Relaxed structures from a DFT study of interstitial N next to interstitial N in HfO2 (P21/c); at a 3-fold site of O

They can include metastable forms, forms that only their symmetry keeps from distorting, and reference structures, such as a clean host or a free molecule. Many lattices were held, and may come from another functional. Learned potentials proposed many of the starting structures, and made any amorphous part.

A supercell with the defect (32 Hf, 2 N and 64 O atoms, charge +2), relaxed in HSE06:
98
Lattice="1.7293 0 -10.4475 9.3624 0 5.2101 -5.1136 -10.3633 0.0068" pbc="T T T"
O -1.319 -8.634 -9.657
Hf 0.386 -2.367 -9.34
Hf -2.477 -10.159 -8.915
O -0.789 -6.028 -8.665
O 4.361 -0.856 -8.637
O 1.073 -3.868 -7.983
O 0.875 -8.956 -7.875
O 1.559 -1.343 -7.761
O 1.53 -6.511 -7.75
O 3.412 -4.294 -7.101
O -1.792 -9.53 -7.008
Hf -0.042 -5.43 -6.789
Hf 5.084 -5.41 -6.754
Hf 5.003 -0.222 -6.662
Hf 2.222 -2.814 -6.377
Hf 2.17 -7.935 -6.262
Hf 7.286 -2.804 -6.269
O -1.171 -6.944 -6.04
O 3.87 -6.825 -5.963
O 3.899 -1.748 -6.009
O 0.708 -4.001 -5.402
O 0.617 -9.117 -5.294
O 5.736 -9.092 -5.338
O 5.728 -3.942 -5.336
O 6.217 -6.454 -5.126
O 1.094 -6.448 -5.098
O 1.169 -1.276 -5.147
O 6.18 -1.276 -5.078
O 2.95 -8.651 -4.458
O -2.171 -8.647 -4.396
O 2.936 -3.496 -4.446
O 8.026 -3.453 -4.405
Hf -0.257 -2.621 -4.289
Hf -0.483 -7.557 -4.137
Hf 4.659 -7.566 -4.131
Hf 4.636 -2.396 -4.114
Hf -3.349 -10.157 -3.703
Hf 1.753 -10.135 -3.713
Hf 1.838 -5.025 -3.698
Hf 6.839 -4.977 -3.709
O 8.611 -0.811 -3.47
O -1.618 -6.004 -3.432
O 3.457 -0.897 -3.388
O 3.474 -6.118 -3.333
O 0.262 -3.912 -2.758
O 0.156 -9.027 -2.697
O 5.321 -9.038 -2.748
O 5.297 -3.853 -2.721
O 0.673 -6.533 -2.511
O 5.779 -6.522 -2.499
O 0.502 -1.346 -2.538
O 5.783 -1.323 -2.471
O 2.517 -9.391 -1.915
O -2.636 -9.511 -1.802
O 7.561 -4.414 -1.796
O 2.525 -4.316 -1.806
Hf 9.331 -0.2 -1.587
Hf -0.898 -5.376 -1.538
Hf 4.227 -5.397 -1.495
Hf 4.208 -0.224 -1.523
Hf 1.29 -7.941 -1.177
Hf 6.462 -7.987 -1.117
Hf 1.313 -2.812 -1.113
Hf 6.496 -2.815 -1.142
O 8.339 -1.963 -1.1
O -2.07 -6.886 -0.824
O 3.014 -1.718 -0.81
O 3.021 -6.919 -0.708
O 4.96 -9.038 -0.129
O -0.245 -3.911 -0.144
O 4.911 -3.902 -0.107
O -0.2 -9.042 -0.05
O 0.257 -6.446 0.093
O 5.384 -6.391 0.123
O 0.233 -1.245 0.101
O 5.31 -1.213 0.146
N 2.943 -10.156 0.294
O 2.249 -9.095 0.708
O 2.072 -3.495 0.759
O 7.238 -3.383 0.779
N 8.051 -0.779 0.99
Hf -1.371 -7.498 1.064
Hf 3.94 -7.48 1.102
Hf 3.752 -2.404 1.064
Hf 0.898 -4.981 1.508
Hf 6.047 -4.887 1.522
Hf 0.489 -10.117 1.674
O 2.576 -6.184 1.84
O 7.335 -0.899 2.06
O 4.406 -9.036 2.481
O 4.456 -3.828 2.494
O 4.959 -6.492 2.706
O 4.844 -1.3 2.788
O 1.578 -9.378 3.353
O 6.776 -4.257 3.401
Hf 8.453 -0.173 3.808
Hf 5.586 -7.987 4.128
O 7.238 -1.651 4.464

A supercell with the defect (32 Hf, 2 N and 64 O atoms, charge +2), relaxed in PBEsol:
98
Lattice="1.7293 0 -10.4475 9.3624 0 5.2101 -5.1136 -10.3633 0.0068" pbc="T T T"
O -1.33 -8.616 -9.639
Hf 0.39 -2.363 -9.336
Hf -2.484 -10.154 -8.916
O -0.782 -6.009 -8.68
O 4.38 -0.829 -8.658
O 1.062 -3.866 -7.971
O 0.87 -8.949 -7.866
O 1.538 -6.513 -7.758
O 1.568 -1.344 -7.765
O 3.403 -4.311 -7.081
O -1.801 -9.548 -6.993
Hf -0.038 -5.432 -6.787
Hf 5.092 -5.416 -6.756
Hf 5.01 -0.228 -6.665
Hf 2.213 -2.818 -6.376
Hf 2.162 -7.941 -6.267
Hf 7.28 -2.812 -6.268
O -1.162 -6.961 -6.055
O 3.88 -6.847 -5.984
O 3.911 -1.768 -6.028
O 0.704 -4.007 -5.393
O 0.607 -9.118 -5.291
O 5.729 -9.096 -5.326
O 5.715 -3.944 -5.326
O 1.173 -1.268 -5.154
O 6.226 -6.452 -5.134
O 1.102 -6.444 -5.106
O 6.191 -1.273 -5.089
O -2.183 -8.628 -4.38
O 2.941 -8.636 -4.444
O 2.922 -3.47 -4.425
O 8.018 -3.441 -4.389
Hf -0.256 -2.615 -4.28
Hf -0.476 -7.552 -4.136
Hf 4.665 -7.561 -4.132
Hf 4.644 -2.39 -4.114
Hf -3.356 -10.154 -3.702
Hf 1.746 -10.131 -3.716
Hf 1.83 -5.018 -3.698
Hf 6.831 -4.972 -3.707
O 8.615 -0.8 -3.479
O 3.487 -6.095 -3.354
O -1.61 -5.991 -3.445
O 3.467 -0.877 -3.407
O 0.146 -9.025 -2.694
O 5.312 -9.033 -2.738
O 0.25 -3.909 -2.741
O 5.287 -3.848 -2.709
O 0.682 -6.533 -2.521
O 5.788 -6.524 -2.507
O 0.511 -1.348 -2.545
O 5.792 -1.323 -2.484
O 2.512 -9.398 -1.908
O -2.647 -9.529 -1.786
O 7.552 -4.427 -1.781
O 2.514 -4.332 -1.787
Hf 9.333 -0.201 -1.582
Hf -0.89 -5.382 -1.535
Hf 4.233 -5.4 -1.493
Hf 4.214 -0.226 -1.523
Hf 1.283 -7.945 -1.174
Hf 6.457 -7.989 -1.118
Hf 1.308 -2.816 -1.11
Hf 6.488 -2.813 -1.139
O 8.342 -1.971 -1.108
O -2.064 -6.902 -0.839
O 3.026 -1.736 -0.827
O 3.029 -6.928 -0.725
O -0.214 -9.047 -0.051
O 4.952 -9.04 -0.12
O -0.254 -3.915 -0.13
O 4.902 -3.905 -0.098
O 0.266 -6.446 0.086
O 5.397 -6.391 0.113
O 0.246 -1.248 0.097
O 5.329 -1.217 0.133
N 2.943 -10.144 0.28
O 2.238 -9.074 0.71
O 2.064 -3.475 0.781
O 7.232 -3.372 0.79
N 8.056 -0.78 0.986
Hf -1.368 -7.494 1.065
Hf 3.943 -7.48 1.099
Hf 3.762 -2.399 1.066
Hf 0.89 -4.975 1.509
Hf 6.043 -4.887 1.521
Hf 0.487 -10.117 1.67
O 2.58 -6.173 1.824
O 7.328 -0.915 2.063
O 4.392 -9.036 2.49
O 4.447 -3.831 2.504
O 4.972 -6.494 2.698
O 4.852 -1.313 2.778
O 1.578 -9.396 3.363
O 6.771 -4.272 3.415
Hf 8.46 -0.179 3.806
Hf 5.578 -7.991 4.126
O 7.243 -1.664 4.456

A supercell with the defect (32 Hf, 2 N and 64 O atoms, charge +2), relaxed in RPBE:
98
Lattice="1.7293 0 -10.4475 9.3624 0 5.2101 -5.1136 -10.3633 0.0068" pbc="T T T"
O -1.359 -8.576 -9.603
Hf 0.388 -2.371 -9.333
Hf -2.482 -10.158 -8.919
O -0.755 -5.965 -8.718
O 4.414 -0.784 -8.703
O 1.049 -3.867 -7.96
O 0.856 -8.946 -7.857
O 1.551 -6.519 -7.764
O 1.584 -1.348 -7.773
O -1.831 -9.59 -6.955
O 3.378 -4.347 -7.045
Hf -0.039 -5.426 -6.788
Hf 5.096 -5.414 -6.759
Hf 5.007 -0.225 -6.661
Hf 2.211 -2.815 -6.373
Hf 2.161 -7.937 -6.268
Hf 7.275 -2.811 -6.262
O -1.129 -7.004 -6.095
O 3.94 -1.809 -6.067
O 3.904 -6.881 -6.017
O 0.693 -4.013 -5.384
O 0.592 -9.123 -5.282
O 5.715 -9.1 -5.323
O 5.697 -3.95 -5.316
O 1.182 -1.262 -5.161
O 1.117 -6.439 -5.112
O 6.244 -6.446 -5.145
O 6.203 -1.272 -5.093
O 2.92 -8.605 -4.419
O 2.89 -3.426 -4.382
O -2.212 -8.583 -4.337
O 7.99 -3.409 -4.348
Hf -0.255 -2.613 -4.275
Hf -0.474 -7.556 -4.135
Hf 4.666 -7.565 -4.137
Hf 4.644 -2.392 -4.111
Hf -3.357 -10.157 -3.701
Hf 1.746 -10.136 -3.717
Hf 1.827 -5.019 -3.694
Hf 6.826 -4.976 -3.703
O -1.581 -5.955 -3.48
O 8.642 -0.766 -3.514
O 3.518 -6.052 -3.393
O 3.496 -0.834 -3.446
O 0.13 -9.02 -2.685
O 5.304 -9.029 -2.736
O 0.235 -3.9 -2.729
O 5.274 -3.838 -2.698
O 0.527 -1.345 -2.555
O 0.699 -6.532 -2.528
O 5.803 -6.528 -2.516
O 5.809 -1.317 -2.488
O 2.506 -9.406 -1.903
O -2.677 -9.57 -1.745
O 7.526 -4.462 -1.74
O 2.488 -4.366 -1.748
Hf 9.341 -0.194 -1.588
Hf -0.888 -5.379 -1.534
Hf 4.235 -5.392 -1.495
Hf 4.215 -0.22 -1.52
Hf 1.284 -7.943 -1.172
Hf 6.461 -7.982 -1.12
Hf 1.305 -2.808 -1.108
Hf 6.492 -2.802 -1.135
O 8.361 -1.986 -1.145
O -2.037 -6.94 -0.877
O 3.053 -1.774 -0.866
O 3.048 -6.947 -0.753
O 4.95 -9.044 -0.122
O -0.271 -3.919 -0.119
O 4.888 -3.906 -0.089
O -0.234 -9.052 -0.046
O 0.284 -6.449 0.084
O 5.416 -6.389 0.102
O 0.263 -1.248 0.089
O 5.347 -1.219 0.125
N 2.927 -10.132 0.285
O 2.219 -9.054 0.734
O 2.039 -3.441 0.819
O 7.222 -3.35 0.81
N 8.041 -0.779 0.976
Hf -1.37 -7.496 1.066
Hf 3.95 -7.484 1.092
Hf 3.763 -2.407 1.066
Hf 0.888 -4.981 1.512
Hf 6.048 -4.891 1.518
Hf 0.475 -10.124 1.674
O 2.59 -6.163 1.798
O 7.317 -0.946 2.062
O 4.373 -9.034 2.494
O 4.431 -3.837 2.508
O 4.992 -6.497 2.687
O 4.853 -1.328 2.78
O 1.565 -9.419 3.382
O 6.752 -4.299 3.444
Hf 8.456 -0.178 3.804
Hf 5.577 -7.988 4.123
O 7.258 -1.691 4.439

A supercell with the defect (32 Hf, 2 N and 64 O atoms, charge +2), relaxed in r2SCAN:
98
Lattice="1.7293 0 -10.4475 9.3624 0 5.2101 -5.1136 -10.3633 0.0068" pbc="T T T"
O -1.332 -8.616 -9.638
Hf 0.388 -2.369 -9.337
Hf -2.481 -10.159 -8.916
O -0.778 -6.009 -8.68
O 4.377 -0.834 -8.659
O 1.061 -3.867 -7.972
O 0.872 -8.956 -7.871
O 1.538 -6.514 -7.754
O 1.568 -1.343 -7.764
O 3.4 -4.312 -7.08
O -1.802 -9.547 -6.992
Hf -0.04 -5.427 -6.786
Hf 5.09 -5.411 -6.755
Hf 5.008 -0.223 -6.664
Hf 2.215 -2.814 -6.374
Hf 2.166 -7.936 -6.265
Hf 7.282 -2.806 -6.269
O -1.158 -6.962 -6.057
O 3.882 -6.845 -5.983
O 3.912 -1.767 -6.03
O 0.699 -4.003 -5.392
O 0.607 -9.118 -5.292
O 5.728 -9.094 -5.331
O 5.716 -3.944 -5.328
O 1.172 -1.27 -5.152
O 6.229 -6.452 -5.134
O 1.104 -6.445 -5.104
O 6.191 -1.274 -5.086
O -2.184 -8.627 -4.377
O 2.94 -8.636 -4.444
O 2.922 -3.474 -4.424
O 8.015 -3.44 -4.387
Hf -0.261 -2.616 -4.279
Hf -0.478 -7.557 -4.136
Hf 4.663 -7.566 -4.133
Hf 4.641 -2.396 -4.115
Hf -3.353 -10.158 -3.703
Hf 1.749 -10.136 -3.716
Hf 1.831 -5.023 -3.697
Hf 6.834 -4.977 -3.707
O 8.62 -0.797 -3.484
O 3.488 -6.096 -3.355
O -1.607 -5.989 -3.448
O 3.469 -0.877 -3.409
O 0.146 -9.026 -2.694
O 5.312 -9.035 -2.742
O 0.25 -3.909 -2.745
O 5.287 -3.849 -2.713
O 0.683 -6.531 -2.517
O 5.789 -6.524 -2.507
O 0.515 -1.346 -2.544
O 5.793 -1.321 -2.481
O 2.511 -9.397 -1.91
O -2.649 -9.529 -1.784
O 7.55 -4.429 -1.777
O 2.513 -4.331 -1.787
Hf 9.334 -0.197 -1.586
Hf -0.893 -5.377 -1.536
Hf 4.232 -5.395 -1.496
Hf 4.212 -0.222 -1.523
Hf 1.287 -7.942 -1.173
Hf 6.46 -7.984 -1.118
Hf 1.309 -2.811 -1.11
Hf 6.49 -2.809 -1.14
O 8.343 -1.968 -1.114
O -2.06 -6.903 -0.84
O 3.028 -1.737 -0.828
O 3.03 -6.928 -0.726
O -0.215 -9.048 -0.05
O 4.955 -9.039 -0.126
O -0.256 -3.914 -0.133
O 4.9 -3.904 -0.1
O 0.268 -6.448 0.09
O 5.397 -6.392 0.113
O 0.246 -1.248 0.097
O 5.329 -1.218 0.136
N 2.938 -10.144 0.29
O 2.234 -9.068 0.72
O 2.062 -3.478 0.781
O 7.23 -3.372 0.791
N 8.051 -0.775 0.985
Hf -1.369 -7.499 1.066
Hf 3.942 -7.484 1.097
Hf 3.758 -2.406 1.066
Hf 0.892 -4.981 1.511
Hf 6.045 -4.891 1.519
Hf 0.49 -10.12 1.67
O 2.58 -6.177 1.825
O 7.33 -0.919 2.065
O 4.392 -9.037 2.486
O 4.445 -3.833 2.5
O 4.971 -6.494 2.698
O 4.851 -1.311 2.782
O 1.577 -9.394 3.364
O 6.769 -4.271 3.414
Hf 8.457 -0.174 3.806
Hf 5.581 -7.986 4.126
O 7.245 -1.664 4.455
